Relaxed crystal structures

SrTa2N4 (Cmcm), relaxed in r2SCAN:
{"group": "Cmcm", "cell": {"a": 3.131, "b": 10.518, "c": 10.654}, "sites": [["Sr", "4c", 0, 0.1101, 0.25], ["Ta", "8f", 0, 0.3648, 0.0738], ["N", "4a", 0, 0, 0], ["N", "4c", 0, 0.4244, 0.25], ["N", "8f", 0, 0.2548, 0.6037]]}

LiSrN (P42/mmc), relaxed in r2SCAN:
{"group": "P4_2/mmc", "cell": {"a": 3.914, "c": 7.055}, "sites": [["Li", "2a", 0, 0, 0], ["Sr", "2f", 0.5, 0.5, 0.25], ["N", "2c", 0, 0.5, 0]]}

BaVN2 (Cmce), relaxed in r2SCAN:
{"group": "Cmce", "cell": {"a": 5.786, "b": 11.857, "c": 7.711}, "sites": [["Ba", "8f", 0, 0.1692, 0.07], ["V", "8f", 0, 0.055, 0.642], ["N", "8e", 0.25, 0.3837, 0.25], ["N", "8f", 0, 0.1031, 0.4119]]}

CaHfN2 (R-3m), relaxed in r2SCAN:
{"group": "R-3m", "cell": {"a": 3.277, "c": 16.738}, "sites": [["Ca", "3a", 0, 0, 0], ["Hf", "3b", 0, 0, 0.5], ["N", "6c", 0, 0, 0.2377]]}

SrZrN2 (R-3m), relaxed in r2SCAN:
{"group": "R-3m", "cell": {"a": 3.374, "c": 17.751}, "sites": [["Sr", "3a", 0, 0, 0], ["Zr", "3b", 0, 0, 0.5], ["N", "6c", 0, 0, 0.2334]]}

MgTiN2 (R-3m), relaxed in r2SCAN:
{"group": "R-3m", "cell": {"a": 3.008, "c": 14.924}, "sites": [["Mg", "3a", 0, 0, 0], ["Ti", "3b", 0, 0, 0.5], ["N", "6c", 0, 0, 0.2432]]}

Ca5Re2N6 (C2/c), relaxed in r2SCAN:
{"group": "C2/c", "cell": {"a": 10.015, "b": 6.6, "c": 12.6, "beta": 102.79}, "sites": [["Ca", "4e", 0, 0.1229, 0.25], ["Ca", "8f", 0.059, 0.2415, 0.999], ["Ca", "8f", 0.1591, 0.3938, 0.7167], ["Re", "8f", 0.2304, 0.4048, 0.4407], ["N", "8f", 0.0457, 0.4591, 0.3757], ["N", "8f", 0.1403, 0.0415, 0.6442], ["N", "8f", 0.206, 0.0343, 0.4138]]}

Sr3GaN3 (P63/m), relaxed in r2SCAN:
{"group": "P6_3/m", "cell": {"a": 7.571, "c": 5.407}, "sites": [["Sr", "6h", 0.3581, 0.0719, 0.25], ["Ga", "2c", "1/3", "2/3", 0.25], ["N", "6h", 0.0952, 0.693, 0.25]]}

CsVN2 (Fd-3m), relaxed in r2SCAN:
{"group": "Fd-3m", "origin": 2, "cell": {"a": 8.318}, "sites": [["Cs", "8a", 0.125, 0.125, 0.125], ["V", "8b", 0.375, 0.375, 0.375], ["N", "16d", 0.5, 0.5, 0.5]]}

Sr2ZnN2 (I4/mmm), relaxed in r2SCAN:
{"group": "I4/mmm", "cell": {"a": 3.854, "c": 12.777}, "sites": [["Sr", "4e", 0, 0, 0.3415], ["Zn", "2a", 0, 0, 0], ["N", "4e", 0, 0, 0.1427]]}
